Relaxed structures from a DFT study of Au on Si's site in SiC (P63mc)

They can include metastable forms and reference structures, such as a clean host or a free molecule. Learned potentials proposed many of the starting structures, and made any amorphous part.

A periodic cell (AuC48Si47, charge -1, atomic moments summing to 1.2 μB), relaxed in r2SCAN:
96
Lattice="0 0 10.0772 9.2335 5.3309 0 0 10.6619 0" pbc="T T T"
Au 0.01 0.004 0.037
C 1.546 2.677 1.89
C 4.617 2.667 1.881
C 0.003 5.332 1.883
C 3.079 5.338 1.887
C 6.153 5.331 1.885
C 1.54 8.002 1.888
C 4.62 7.999 1.884
C 7.7 7.995 1.886
C 3.091 10.663 1.89
C 6.16 10.659 1.887
C 7.693 13.324 1.885
C 0.014 0.009 2.156
Si 0.011 1.8 2.547
Si 3.077 1.778 2.514
Si 1.543 4.448 2.515
Si 4.613 4.443 2.513
Si 7.683 4.436 2.534
Si 3.079 7.111 2.514
Si 6.158 7.106 2.512
Si 1.563 9.773 2.548
Si 4.622 9.775 2.516
Si 7.696 9.774 2.513
Si 6.153 12.437 2.513
Si 9.232 12.441 2.514
C 0 1.798 4.443
C 3.073 1.775 4.411
C 1.537 4.45 4.408
C 4.607 4.438 4.405
C 7.677 4.434 4.438
C 3.082 7.106 4.407
C 6.157 7.106 4.41
C 1.557 9.764 4.444
C 4.624 9.769 4.409
C 7.695 9.778 4.407
C 6.147 12.435 4.404
C 9.232 12.442 4.411
Si 0.001 0.001 5.046
Si 1.54 2.676 5.042
Si 4.611 2.662 5.036
Si 0 5.334 5.036
Si 3.076 5.332 5.033
Si 6.144 5.325 5.036
Si 1.547 7.992 5.042
Si 4.62 7.995 5.037
Si 7.694 8.005 5.041
Si 3.088 10.658 5.042
Si 6.157 10.661 5.034
Si 7.683 13.321 5.036
C 0.003 0.001 6.944
C 1.542 2.68 6.916
C 4.612 2.662 6.923
C 3.075 5.331 6.917
C 6.136 5.323 6.908
C 1.545 7.985 6.917
C 4.614 7.995 6.924
C 7.688 8.007 6.915
C 3.092 10.657 6.917
C 6.154 10.66 6.918
C 9.231 10.662 6.923
C 7.678 13.314 6.908
Si 7.666 6.224 7.537
Si 9.223 14.188 7.539
Si 1.567 0.905 7.561
Si 0.001 3.55 7.555
Si 3.079 3.559 7.564
Si 6.152 3.551 7.55
Si 1.539 6.216 7.56
Si 4.609 6.219 7.56
Si 3.075 8.887 7.558
Si 6.152 8.886 7.559
Si 4.622 11.548 7.564
Si 7.69 11.543 7.561
C 1.76 1.018 9.392
C 0.006 3.549 9.45
C 6.151 3.55 9.444
C 7.482 6.312 9.366
C 9.206 13.983 9.367
C 3.1 3.593 9.453
C 1.543 6.201 9.451
C 4.585 6.228 9.452
C 3.076 8.893 9.451
C 6.14 8.897 9.451
C 4.659 11.549 9.454
C 7.684 11.516 9.453
Si 1.57 2.686 10.071
Si 4.616 2.665 10.066
Si 3.077 5.342 10.076
Si 6.125 5.328 10.067
Si 1.542 7.986 10.07
Si 4.61 7.998 10.069
Si 7.688 8.005 10.069
Si 3.109 10.68 10.072
Si 6.162 10.654 10.076
Si 9.232 10.656 10.069
Si 7.678 13.299 10.067

A periodic cell (AuC48Si47, charge +1, atomic moments summing to 1.2 μB), relaxed in r2SCAN:
96
Lattice="0 0 10.0772 9.2335 5.3309 0 0 10.6619 0" pbc="T T T"
Si 1.56 2.703 0.011
Si 3.082 5.334 0.005
Si 6.107 5.309 0.018
Si 1.576 7.973 0.001
Si 7.698 8.04 0.021
Si 3.13 10.649 0.006
Si 6.163 10.657 0.004
Si 4.619 13.324 0
Si 7.666 13.292 0.003
Au 9.228 15.981 0.044
C 1.54 2.675 1.893
C 4.614 2.668 1.884
C 0 5.337 1.884
C 3.076 5.338 1.885
C 6.146 5.332 1.896
C 1.537 8.006 1.884
C 4.619 7.999 1.883
C 7.694 8.005 1.898
C 3.082 10.665 1.888
C 6.156 10.664 1.885
C 7.691 13.332 1.887
C 9.216 5.36 2.134
Si 3.078 1.782 2.52
Si 4.604 4.442 2.523
Si 1.539 4.454 2.52
Si 3.081 7.11 2.517
Si 6.151 7.112 2.523
Si 1.569 9.767 2.548
Si 4.623 9.773 2.519
Si 7.692 9.786 2.524
Si 6.148 12.438 2.518
Si 9.229 12.442 2.517
Si 0.001 1.83 2.566
Si 7.655 4.429 2.557
C 0 1.797 4.449
C 3.075 1.778 4.41
C 4.609 4.441 4.411
C 7.68 4.436 4.444
C 1.538 4.45 4.409
C 3.08 7.108 4.405
C 6.156 7.107 4.414
C 1.543 9.773 4.437
C 4.62 9.771 4.407
C 7.693 9.779 4.413
C 6.148 12.436 4.406
C 9.23 12.441 4.408
Si 1.546 2.679 5.039
Si 4.614 2.665 5.035
Si 0 5.333 5.035
Si 3.076 5.334 5.032
Si 6.141 5.33 5.037
Si 9.229 5.337 5.041
Si 1.544 7.988 5.028
Si 4.617 7.996 5.033
Si 7.689 8.007 5.041
Si 3.09 10.664 5.03
Si 6.154 10.662 5.032
Si 7.684 13.316 5.034
C 1.546 2.678 6.919
C 0 5.327 6.922
C 3.078 5.331 6.918
C 6.142 5.324 6.919
C 1.551 7.986 6.907
C 4.617 7.994 6.921
C 7.692 8.004 6.925
C 0.005 10.658 6.945
C 3.092 10.654 6.91
C 6.155 10.657 6.918
C 4.616 13.324 6.922
C 7.682 13.311 6.912
Si 1.54 6.213 7.545
Si 4.609 6.221 7.55
Si 7.673 6.222 7.517
Si 3.082 8.883 7.544
Si 6.152 8.885 7.549
Si 4.625 11.548 7.548
Si 1.571 11.56 7.519
Si 6.154 14.21 7.548
Si 9.232 14.18 7.503
Si 0.005 3.553 7.551
Si 3.085 3.559 7.552
Si 7.693 11.538 7.551
C 0.008 3.55 9.45
C 3.095 3.571 9.446
C 1.543 6.206 9.441
C 4.6 6.227 9.446
C 7.52 6.301 9.405
C 3.085 8.885 9.443
C 6.147 8.887 9.445
C 4.64 11.55 9.444
C 7.691 11.522 9.447
C 1.726 11.649 9.382
C 9.223 14.013 9.355
C 6.155 14.211 9.446
Si 0.001 5.329 10.076
Si 4.619 7.994 10.076

A periodic cell (AuC48Si47, charge +3), relaxed in r2SCAN:
96
Lattice="0 0 10.0772 9.2335 5.3309 0 0 10.6619 0" pbc="T T T"
Si 1.539 2.73 0.022
Si 3.082 5.332 0.005
Si 6.099 5.308 0.016
Si 1.605 7.96 0.019
Si 7.695 8.07 0.019
Si 3.137 10.625 0.022
Si 6.161 10.664 0.005
Si 4.616 13.326 0.003
Si 7.648 13.289 0.017
C 1.543 2.673 1.888
C 4.617 2.665 1.879
C 0.002 5.334 1.878
C 3.08 5.33 1.878
C 6.149 5.331 1.887
C 1.546 7.99 1.888
C 4.621 7.996 1.878
C 7.692 8.005 1.888
C 3.087 10.661 1.888
C 6.156 10.664 1.878
C 7.693 13.321 1.887
C 0.004 0.003 2.072
Si 0.001 1.844 2.543
Si 3.085 1.781 2.518
Si 4.604 4.437 2.521
Si 7.635 4.408 2.543
Si 1.541 4.458 2.521
Si 0.002 7.101 2.518
Si 3.092 7.099 2.521
Si 6.15 7.112 2.518
Si 1.597 9.741 2.543
Si 4.631 9.767 2.521
Si 7.694 9.79 2.521
Si 6.145 12.431 2.521
C 0 1.781 4.429
C 3.079 1.777 4.404
C 1.539 4.447 4.406
C 4.613 4.44 4.405
C 7.692 4.441 4.428
C 0.001 7.106 4.404
C 3.082 7.104 4.406
C 6.154 7.109 4.404
C 1.542 9.772 4.429
C 4.621 9.771 4.406
C 7.694 9.779 4.405
C 6.152 12.437 4.405
Si 0 0 5.029
Si 1.552 2.676 5.022
Si 4.618 2.666 5.029
Si 0.001 5.33 5.028
Si 3.078 5.33 5.028
Si 6.14 5.337 5.022
Si 1.543 7.981 5.021
Si 4.617 7.997 5.028
Si 7.683 8.008 5.021
Si 3.093 10.667 5.021
Si 6.156 10.662 5.028
Si 7.693 13.31 5.022
C 1.539 2.676 6.913
C 4.618 2.665 6.915
C 0 5.33 6.914
C 3.078 5.329 6.913
C 6.143 5.326 6.912
C 9.229 5.33 6.942
C 1.552 7.987 6.909
C 4.616 7.996 6.914
C 7.693 8.012 6.909
C 3.087 10.656 6.912
C 6.155 10.663 6.914
C 7.684 13.319 6.913
Si 1.561 0.901 7.487
Si 0 3.562 7.537
Si 3.086 3.557 7.535
Si 6.151 3.551 7.539
Si 1.54 6.21 7.535
Si 4.606 6.224 7.537
Si 7.664 6.241 7.49
Si 0.004 8.849 7.489
Si 3.086 8.88 7.538
Si 6.147 8.891 7.535
Si 7.694 11.538 7.537
Si 4.624 11.554 7.535
C 0.002 3.562 9.438
C 3.085 3.553 9.432
C 1.541 6.206 9.431
C 4.599 6.227 9.433
C 7.529 6.328 9.389
C 0.014 8.692 9.388
C 3.087 8.88 9.437
C 6.144 8.894 9.431
C 7.694 11.53 9.433
C 1.674 11.625 9.398
C 4.618 11.554 9.432
C 6.156 14.215 9.44
Si 0.002 5.338 10.075
Au 9.209 5.319 10.076
Si 4.625 7.992 10.075

A periodic cell (AuC48Si47, charge -3), relaxed in r2SCAN:
96
Lattice="0 0 10.0772 9.2335 5.3309 0 0 10.6619 0" pbc="T T T"
Si 3.078 5.339 0
Si 6.157 10.669 0
Au 9.23 5.34 0.142
C 1.541 2.678 1.893
C 4.615 2.673 1.887
C 0.001 5.341 1.888
C 3.076 5.34 1.892
C 6.149 5.338 1.891
C 1.544 8 1.89
C 4.618 8.005 1.887
C 7.693 8.01 1.891
C 3.084 10.668 1.892
C 6.157 10.669 1.892
C 7.691 13.331 1.891
C 0.001 0.008 2.261
Si 3.069 1.78 2.515
Si 1.539 4.447 2.512
Si 4.616 4.452 2.513
Si 7.7 4.454 2.538
Si -0.001 7.125 2.514
Si 3.075 7.116 2.512
Si 6.162 7.111 2.514
Si 9.232 7.108 2.539
Si 1.532 9.784 2.538
Si 4.616 9.784 2.513
Si 7.694 9.778 2.512
Si 6.157 12.447 2.512
C 3.07 1.78 4.417
C 4.604 4.442 4.409
C 1.537 4.463 4.409
C 0 7.125 4.416
C 3.09 7.11 4.409
C 6.162 7.111 4.416
C 9.232 7.159 4.45
C 1.576 9.759 4.449
C 4.628 9.774 4.41
C 7.696 9.795 4.409
C 6.143 12.44 4.408
C 7.656 4.428 4.45
Si 0 0.008 5.016
Si 1.531 2.688 5.048
Si 4.608 2.668 5.042
Si 3.078 5.339 5.039
Si 6.146 5.325 5.048
Si 0 5.351 5.042
Si 1.556 8.003 5.048
Si 4.627 7.999 5.041
Si 7.702 8.019 5.048
Si 3.087 10.655 5.048
Si 6.157 10.67 5.039
Si 7.678 13.334 5.048
C 0.001 0.008 6.913
C 1.541 2.693 6.914
C 4.612 2.67 6.929
C 0 5.346 6.929
C 3.077 5.339 6.924
C 6.137 5.332 6.913
C 1.555 7.992 6.913
C 4.623 8.001 6.928
C 7.691 8.025 6.913
C 3.097 10.662 6.914
C 6.157 10.67 6.924
C 7.68 13.324 6.913
Si 1.556 0.906 7.561
Si 0 3.561 7.56
Si 3.075 3.563 7.575
Si 6.158 3.564 7.559
Si 1.542 6.231 7.575
Si 4.618 6.225 7.575
Si 7.68 6.237 7.559
Si 0.002 8.875 7.56
Si 3.078 8.894 7.56
Si 6.16 8.894 7.575
Si 4.618 11.555 7.575
Si 7.694 11.562 7.575
C 1.756 1.022 9.349
C 7.481 6.352 9.345
C 0.002 8.647 9.347
C 0 3.562 9.451
C 3.096 3.591 9.463
C 6.157 3.563 9.451
C 1.556 6.195 9.463
C 4.584 6.232 9.463
C 3.079 8.894 9.452
C 6.136 8.922 9.463
C 7.682 11.529 9.463
C 4.653 11.559 9.463
Si 1.55 2.657 10.063
Si 4.62 2.675 10.068
Si 0.001 5.334 10.068
Si 6.168 5.357 10.062
Si 1.519 8.004 10.061
Si 4.612 8.008 10.068
Si 7.684 7.987 10.062
Si 3.069 10.688 10.063
Si 7.717 13.337 10.062

A periodic cell (AuC48Si47, charge -2, atomic moments summing to 0.6 μB), relaxed in r2SCAN:
96
Lattice="0 0 10.0772 9.2335 5.3309 0 0 10.6619 0" pbc="T T T"
Au 9.212 5.345 0.124
C 1.547 2.672 1.883
C 0.005 5.334 1.879
C 3.08 5.335 1.884
C 6.16 5.329 1.882
C 1.547 8 1.89
C 4.623 7.997 1.88
C 7.706 7.992 1.878
C 3.091 10.663 1.887
C 6.163 10.659 1.883
C 4.621 13.328 1.879
C 7.695 13.323 1.888
C 0.025 10.647 2.228
Si 0.015 1.772 2.544
Si 1.543 4.442 2.507
Si 4.62 4.444 2.505
Si 0.003 7.115 2.511
Si 3.08 7.109 2.509
Si 6.165 7.103 2.506
Si 4.622 9.775 2.507
Si 7.701 9.769 2.504
Si 3.077 12.437 2.509
Si 6.16 12.437 2.509
Si 7.706 15.103 2.537
Si 1.555 9.774 2.556
C 0.002 1.81 4.443
C 3.075 1.775 4.409
C 4.607 4.437 4.399
C 7.665 4.425 4.442
C 1.539 4.455 4.402
C 0.003 7.116 4.41
C 3.088 7.105 4.405
C 6.162 7.105 4.405
C 4.629 9.77 4.403
C 7.698 9.784 4.399
C 6.148 12.434 4.402
C 1.58 9.754 4.452
Si 1.538 2.68 5.038
Si 4.612 2.663 5.033
Si 0.002 5.34 5.032
Si 3.079 5.333 5.03
Si 6.146 5.32 5.034
Si 1.555 7.995 5.045
Si 4.625 7.995 5.032
Si 7.7 8.011 5.034
Si 0.006 10.658 5.016
Si 3.093 10.655 5.044
Si 6.159 10.663 5.029
Si 7.683 13.326 5.038
C 0.004 0.008 6.912
C 1.542 2.688 6.905
C 4.614 2.667 6.921
C 0 5.338 6.92
C 3.078 5.335 6.915
C 6.135 5.327 6.9
C 1.55 7.988 6.917
C 4.62 7.998 6.92
C 7.691 8.019 6.901
C 3.097 10.662 6.912
C 6.158 10.666 6.915
C 7.681 13.318 6.908
Si 0.003 3.555 7.548
Si 6.157 3.558 7.548
Si 7.676 6.232 7.523
Si 9.227 14.207 7.538
Si 1.56 0.909 7.556
Si 3.077 3.56 7.562
Si 1.542 6.223 7.56
Si 4.616 6.222 7.56
Si 3.078 8.893 7.553
Si 6.158 8.89 7.557
Si 4.62 11.552 7.565
Si 7.694 11.552 7.561
C 7.499 6.323 9.322
C 1.745 1.022 9.356
C 0.007 3.558 9.442
C 6.156 3.556 9.441
C 3.079 8.896 9.447
C 6.144 8.905 9.448
C 9.214 14.004 9.361
C 3.099 3.596 9.453
C 1.546 6.209 9.451
C 4.591 6.23 9.451
C 7.688 11.528 9.452
C 4.657 11.553 9.454
Si 1.565 2.67 10.057
Si 4.619 2.671 10.063
Si 0.001 5.33 10.064
Si 3.08 5.344 10.072
Si 6.157 5.34 10.057
Si 1.535 8.002 10.07
Si 4.614 8.002 10.064
Si 7.694 7.993 10.052
Si 3.083 10.69 10.062
Si 6.164 10.661 10.072
Si 7.694 13.32 10.068

A periodic cell (AuC48Si47, atomic moments summing to 1.8 μB), relaxed in r2SCAN:
96
Lattice="0 0 10.0772 9.2335 5.3309 0 0 10.6619 0" pbc="T T T"
Si 1.554 2.699 0.002
Si 3.079 5.333 0
Si 6.12 5.329 0
Si 1.563 7.969 0.001
Si 7.682 8.031 0.001
Si 3.114 10.658 0.002
Si 6.157 10.661 0
Si 7.675 13.298 0
Au 9.227 5.329 0.058
C 1.538 2.669 1.89
C 4.615 2.665 1.883
C 0 5.333 1.883
C 3.077 5.331 1.885
C 6.153 5.329 1.889
C 1.543 7.996 1.89
C 4.619 7.996 1.883
C 7.696 8.001 1.889
C 3.08 10.659 1.89
C 6.155 10.662 1.885
C 7.692 13.326 1.889
C 0 0 2.157
Si 3.076 1.776 2.517
Si 1.538 4.448 2.516
Si 4.611 4.44 2.516
Si 3.082 7.104 2.517
Si 6.155 7.107 2.516
Si 4.621 9.771 2.517
Si 7.693 9.779 2.517
Si 6.15 12.435 2.516
Si 9.232 12.439 2.517
Si 7.667 4.427 2.556
Si 9.232 7.137 2.556
Si 1.563 9.759 2.556
C 3.075 1.775 4.411
C 1.538 4.448 4.407
C 4.611 4.439 4.406
C 7.678 4.434 4.445
C 0 7.11 4.411
C 3.083 7.104 4.407
C 6.157 7.107 4.41
C 9.232 7.126 4.446
C 1.554 9.764 4.446
C 4.622 9.77 4.407
C 7.694 9.781 4.407
C 6.15 12.437 4.406
Si 0 0 5.043
Si 1.542 2.677 5.038
Si 4.615 2.664 5.034
Si 0 5.334 5.035
Si 3.078 5.33 5.032
Si 6.143 5.329 5.037
Si 1.548 7.987 5.038
Si 4.619 7.995 5.035
Si 7.691 8.009 5.038
Si 3.09 10.659 5.038
Si 6.156 10.663 5.032
Si 7.687 13.318 5.037
C -0.001 0 6.945
C 1.544 2.68 6.914
C 4.617 2.666 6.922
C 0.001 5.331 6.922
C 3.078 5.33 6.917
C 6.14 5.328 6.914
C 1.55 7.985 6.914
C 4.617 7.997 6.922
C 7.69 8.012 6.914
C 3.093 10.659 6.915
C 6.156 10.663 6.917
C 7.685 13.315 6.914
Si 1.564 0.903 7.525
Si 6.157 3.555 7.549
Si 7.67 6.235 7.525
Si 0.002 8.856 7.525
Si 0.001 3.555 7.551
Si 3.083 3.559 7.554
Si 1.542 6.213 7.554
Si 4.61 6.222 7.554
Si 3.079 8.885 7.551
Si 6.152 8.891 7.554
Si 7.694 11.544 7.554
Si 4.624 11.552 7.554
C 1.728 0.998 9.375
C 0.002 3.553 9.447
C 3.096 3.572 9.448
C 6.16 3.556 9.446
C 1.547 6.196 9.448
C 4.591 6.228 9.448
C 7.501 6.334 9.372
C 0.003 8.662 9.373
C 3.079 8.886 9.448
C 6.139 8.904 9.448
C 7.689 11.524 9.448
C 4.641 11.557 9.448
Si 4.62 2.667 10.073
Si 0 5.328 10.072
Si 4.615 7.998 10.072

A periodic cell (AuC48Si47, charge +2, atomic moments summing to 0.6 μB), relaxed in r2SCAN:
96
Lattice="0 0 10.0772 9.2335 5.3309 0 0 10.6619 0" pbc="T T T"
Si 1.561 2.727 0.014
Si 4.617 2.666 0.003
Si -0.001 5.335 0.003
Si 3.083 5.34 0.009
Si 6.1 5.309 0.019
Si 1.591 7.969 0.021
Si 4.62 7.994 0.003
Si 7.699 8.054 0.019
Si 3.14 10.649 0.014
Si 6.165 10.66 0.008
Si 7.648 13.284 0.019
C 1.545 2.675 1.89
C 4.614 2.664 1.885
C 0.001 5.335 1.885
C 3.079 5.333 1.886
C 6.147 5.328 1.894
C 1.544 7.993 1.894
C 4.621 7.995 1.885
C 7.694 8.002 1.893
C 3.087 10.661 1.89
C 6.157 10.66 1.886
C 7.688 13.318 1.894
C 9.226 5.326 2.076
Si 0.004 1.833 2.541
Si 3.081 1.779 2.522
Si 4.604 4.436 2.526
Si 1.54 4.456 2.524
Si 3.088 7.101 2.527
Si 6.151 7.107 2.523
Si 1.589 9.748 2.544
Si 4.627 9.768 2.525
Si 7.694 9.786 2.525
Si 6.143 12.43 2.526
Si 9.231 12.435 2.524
Si 7.644 15.073 2.547
C 0 1.779 4.432
C 3.077 1.777 4.409
C 1.537 4.448 4.41
C 4.61 4.438 4.412
C 7.688 4.439 4.438
C 3.08 7.106 4.413
C 6.153 7.107 4.411
C 1.54 9.774 4.435
C 4.62 9.77 4.411
C 7.694 9.777 4.411
C 6.149 12.435 4.412
C 9.231 12.439 4.413
Si 1.55 2.676 5.028
Si 4.615 2.664 5.037
Si -0.001 5.331 5.036
Si 3.076 5.331 5.034
Si 6.139 5.332 5.032
Si 9.231 5.331 5.043
Si 1.541 7.985 5.03
Si 4.616 7.996 5.037
Si 7.684 8.004 5.029
Si 3.092 10.666 5.029
Si 6.155 10.66 5.034
Si 7.687 13.312 5.032
C 1.54 2.68 6.914
C 4.615 2.665 6.923
C 3.075 5.333 6.919
C 6.14 5.325 6.918
C 1.545 7.992 6.919
C 4.614 7.997 6.923
C 7.693 8.007 6.917
C 3.09 10.658 6.915
C 6.156 10.66 6.919
C 9.232 10.661 6.922
C 7.682 13.318 6.919
C 0.003 0.003 6.958
Si 1.572 0.91 7.513
Si 0.002 3.559 7.547
Si 3.084 3.563 7.547
Si 6.15 3.55 7.548
Si 1.538 6.213 7.544
Si 4.604 6.223 7.548
Si 7.662 6.233 7.507
Si 3.082 8.885 7.548
Si 6.149 8.889 7.543
Si 7.692 11.539 7.548
Si 4.627 11.552 7.547
Si 9.227 14.184 7.51
C 1.731 1.002 9.395
C 0.007 3.558 9.446
C 3.094 3.576 9.443
C 1.538 6.212 9.44
C 4.597 6.23 9.444
C 7.512 6.308 9.402
C 3.084 8.889 9.447
C 6.147 8.889 9.44
C 7.692 11.526 9.444
C 4.639 11.552 9.442
C 9.216 14.013 9.405
C 6.154 14.213 9.446
Au 0.005 0.003 10.065

A periodic cell (AuC48Si47, charge -1, atomic moments summing to 1.2 μB), relaxed in r2SCAN:
96
Lattice="0 0 10.0772 9.2335 5.3309 0 0 10.6619 0" pbc="T T T"
Si 1.548 2.67 0.002
Si 3.085 5.335 0.007
Si 6.157 5.331 -0.001
Si 3.068 10.664 0.004
Si 9.231 10.651 0.004
Si 4.625 13.331 0.007
C 1.742 2.783 1.841
C 7.479 8.086 1.779
C 9.203 15.76 1.779
C 0 5.317 1.891
C 6.15 5.326 1.885
C 3.094 5.356 1.891
C 1.536 7.97 1.885
C 4.578 8.006 1.885
C 3.066 10.668 1.891
C 6.131 10.671 1.885
C 4.646 13.327 1.89
C 7.683 13.287 1.885
Si 4.617 4.442 2.516
Si 1.562 4.461 2.533
Si 3.072 7.112 2.516
Si 6.123 7.11 2.505
Au 9.216 7.097 2.524
Si 1.528 9.757 2.51
Si 4.601 9.774 2.513
Si 7.676 9.771 2.51
Si 3.105 12.448 2.533
Si 6.156 12.43 2.516
Si 9.227 12.425 2.514
Si 7.681 15.073 2.504
C 3.089 1.785 4.426
C 1.551 4.449 4.426
C 4.622 4.446 4.413
C 0.002 7.103 4.411
C 3.082 7.112 4.41
C 6.162 7.115 4.407
C 1.537 9.773 4.409
C 4.614 9.778 4.41
C 7.693 9.773 4.409
C 6.16 12.442 4.41
C 7.704 15.107 4.407
C 0.037 1.8 4.663
Si 0.003 5.324 5.035
Si 3.086 5.337 5.039
Si 6.167 5.337 5.027
Si 1.542 7.996 5.029
Si 4.621 8 5.029
Si 3.075 10.668 5.036
Si 6.156 10.666 5.029
Si 4.625 13.331 5.04
Si 7.7 13.33 5.029
Si 0.011 0.006 5.064
Si 1.562 2.679 5.089
Si 7.705 8.004 5.064
C 4.628 2.672 6.927
C 0 5.327 6.925
C 3.087 5.336 6.926
C 6.158 5.333 6.917
C 1.542 7.988 6.915
C 4.611 8 6.915
C 3.076 10.663 6.926
C 6.151 10.669 6.915
C 7.695 13.321 6.915
C 1.57 2.683 6.974
C 7.678 8.008 6.953
C 0.003 10.643 6.953
Si 1.542 0.893 7.57
Si 0.005 3.552 7.57
Si 3.1 3.566 7.574
Si 1.543 6.214 7.555
Si 4.623 6.226 7.554
Si 7.695 6.22 7.557
Si 0.003 8.864 7.552
Si 3.073 8.886 7.553
Si 6.138 8.897 7.551
Si 7.694 11.546 7.553
Si 4.615 11.556 7.556
Si 6.166 14.218 7.555
C 4.621 6.226 9.449
C 7.687 6.214 9.44
C -0.001 8.848 9.42
C 3.066 8.886 9.448
C 6.124 8.901 9.421
C 7.69 11.539 9.448
C 6.165 14.215 9.449
C 1.533 0.886 9.46
C 3.103 3.567 9.453
C 1.541 6.208 9.451
C 9.229 8.88 9.46
C 4.609 11.556 9.451
Si 7.663 7.998 10.048
Si 9.219 15.963 10.049
Si 1.532 7.985 10.074
Si 4.606 8.004 10.075
Si 6.143 10.66 10.074
Si 7.697 13.314 10.075

A periodic cell (AuC48Si47, charge +1, atomic moments summing to 1.2 μB), relaxed in r2SCAN:
96
Lattice="0 0 10.0772 9.2335 5.3309 0 0 10.6619 0" pbc="T T T"
C 1.723 2.782 1.811
C 7.505 8.078 1.791
C 9.201 15.788 1.805
C 0.004 5.328 1.888
C 6.15 5.326 1.886
C 3.092 5.352 1.882
C 1.531 7.985 1.881
C 4.589 8.008 1.882
C 3.072 10.668 1.889
C 6.139 10.662 1.879
C 4.637 13.33 1.881
C 7.687 13.297 1.883
Si 4.615 4.443 2.523
Si 1.56 4.486 2.532
Si 3.077 7.114 2.526
Si 6.105 7.092 2.529
Au 9.224 7.107 2.504
Si 1.565 9.751 2.536
Si 4.609 9.772 2.522
Si 7.691 9.81 2.531
Si 3.121 12.437 2.533
Si 6.159 12.432 2.526
Si 9.227 12.434 2.523
Si 7.655 15.063 2.533
C 1.545 4.445 4.418
C 4.618 4.442 4.413
C 0 7.104 4.414
C 3.077 7.109 4.412
C 6.152 7.108 4.415
C 1.537 9.771 4.419
C 4.613 9.774 4.413
C 7.694 9.769 4.415
C 3.085 12.441 4.418
C 6.158 12.436 4.411
C 7.693 15.097 4.417
C 0.011 1.773 4.641
Si 0.004 5.33 5.044
Si 3.084 5.335 5.041
Si 6.155 5.328 5.042
Si 1.539 7.99 5.04
Si 4.61 8 5.04
Si 3.079 10.664 5.045
Si 6.151 10.663 5.038
Si 4.625 13.329 5.041
Si 7.695 13.319 5.041
Si 1.574 2.682 5.074
Si 7.669 8.006 5.073
Si 9.232 15.959 5.075
C 0.001 5.329 6.926
C 3.083 5.336 6.923
C 6.155 5.33 6.925
C 1.54 7.991 6.923
C 4.611 7.998 6.923
C 3.078 10.663 6.928
C 6.154 10.664 6.921
C 4.625 13.328 6.923
C 7.695 13.32 6.924
C 1.554 2.674 6.954
C 7.685 8.002 6.952
C 0.001 10.648 6.954
Si 0.005 3.56 7.559
Si 3.099 3.565 7.554
Si 1.543 6.217 7.554
Si 4.619 6.223 7.554
Si 7.689 6.214 7.555
Si 0.001 8.866 7.553
Si 3.074 8.886 7.555
Si 6.139 8.894 7.551
Si 1.546 11.55 7.56
Si 7.694 11.546 7.555
Si 4.617 11.553 7.554
Si 6.162 14.214 7.554
C 3.105 3.57 9.436
C 4.622 6.226 9.45
C 7.69 6.217 9.447
C -0.001 8.859 9.439
C 6.132 8.897 9.435
C 6.164 14.217 9.45
C 1.54 0.891 9.455
C 0.002 3.556 9.452
C 1.541 6.215 9.45
C 3.071 8.889 9.45
C 7.694 11.543 9.45
C 4.614 11.555 9.45
Si 1.559 2.68 10.034
Si 7.68 8.003 10.016
Si 9.23 15.979 10.023
Si 0.001 5.331 10.074
Si 3.084 5.338 10.071
Si 6.152 5.329 10.072
Si 1.54 7.991 10.068
Si 4.606 7.999 10.071
Si 3.077 10.664 10.075
Si 6.15 10.666 10.067
Si 4.625 13.33 10.07
Si 7.691 13.317 10.072

A periodic cell (AuC48Si47, charge +3), relaxed in r2SCAN:
96
Lattice="0 0 10.0772 9.2335 5.3309 0 0 10.6619 0" pbc="T T T"
C 1.683 2.747 1.825
C 7.517 8.108 1.812
C 0.01 10.458 1.812
C 4.62 2.672 1.879
C 0 5.336 1.885
C 3.087 5.332 1.879
C 6.155 5.33 1.889
C 1.537 7.978 1.876
C 4.591 8.007 1.878
C 3.082 10.659 1.884
C 6.137 10.671 1.875
C 7.692 13.301 1.879
Si 4.616 4.441 2.535
Si 1.541 4.504 2.548
Si 3.079 7.109 2.535
Si 6.096 7.089 2.54
Au 9.209 7.096 2.498
Si 1.598 9.735 2.542
Si 4.62 9.77 2.527
Si 7.689 9.842 2.542
Si 3.134 12.407 2.548
Si 6.158 12.439 2.535
Si 9.232 12.442 2.529
Si 7.65 15.063 2.542
C 1.542 4.45 4.421
C 4.617 4.443 4.417
C 0.001 7.108 4.415
C 3.078 7.107 4.415
C 6.147 7.108 4.418
C 1.546 9.766 4.418
C 4.617 9.774 4.414
C 7.691 9.784 4.418
C 3.086 12.438 4.421
C 6.155 12.44 4.415
C 7.691 15.097 4.418
C 0.002 1.779 4.596
Si 3.088 5.338 5.049
Si 1.541 7.985 5.046
Si 4.607 8.002 5.046
Si 6.146 10.669 5.046
Si 4.628 13.333 5.049
Si 7.695 13.316 5.046
Si 1.595 2.697 5.064
Si 0.001 5.34 5.051
Si 6.15 5.327 5.051
Si 7.639 8.031 5.061
Si 0.003 10.597 5.062
Si 3.087 10.657 5.051
C 1.54 2.666 6.944
C 0.002 5.333 6.928
C 3.081 5.334 6.929
C 6.155 5.33 6.929
C 1.542 7.993 6.927
C 4.612 7.996 6.927
C 7.696 7.997 6.941
C 0.002 10.662 6.942
C 3.081 10.662 6.928
C 6.155 10.666 6.926
C 4.622 13.328 6.929
C 7.693 13.323 6.927
Si 0.002 3.568 7.549
Si 3.095 3.563 7.547
Si 7.684 6.212 7.55
Si 0.001 8.865 7.542
Si 6.138 8.895 7.541
Si 1.553 11.544 7.549
Si 1.542 6.219 7.556
Si 4.618 6.221 7.556
Si 3.077 8.886 7.555
Si 7.695 11.549 7.555
Si 4.619 11.552 7.556
Si 6.159 14.215 7.557
C 0 3.56 9.448
C 1.54 6.216 9.45
C 3.075 8.888 9.448
C 6.134 8.895 9.441
C 1.545 11.546 9.447
C 7.696 11.545 9.449
C 4.615 11.552 9.449
C 9.232 14.192 9.441
C 3.094 3.563 9.45
C 4.619 6.221 9.452
C 7.691 6.217 9.451
C 6.159 14.216 9.452
Si 1.541 2.666 10.002
Si 7.685 8.005 10.002
Si 0.004 10.65 10.001
Si 0.002 5.341 10.07
Si 3.079 5.34 10.069
Si 6.147 5.325 10.073
Si 1.548 7.99 10.064
Si 4.605 7.993 10.067
Si 3.088 10.657 10.069
Si 6.154 10.673 10.064
Si 4.625 13.322 10.069
Si 7.687 13.318 10.068
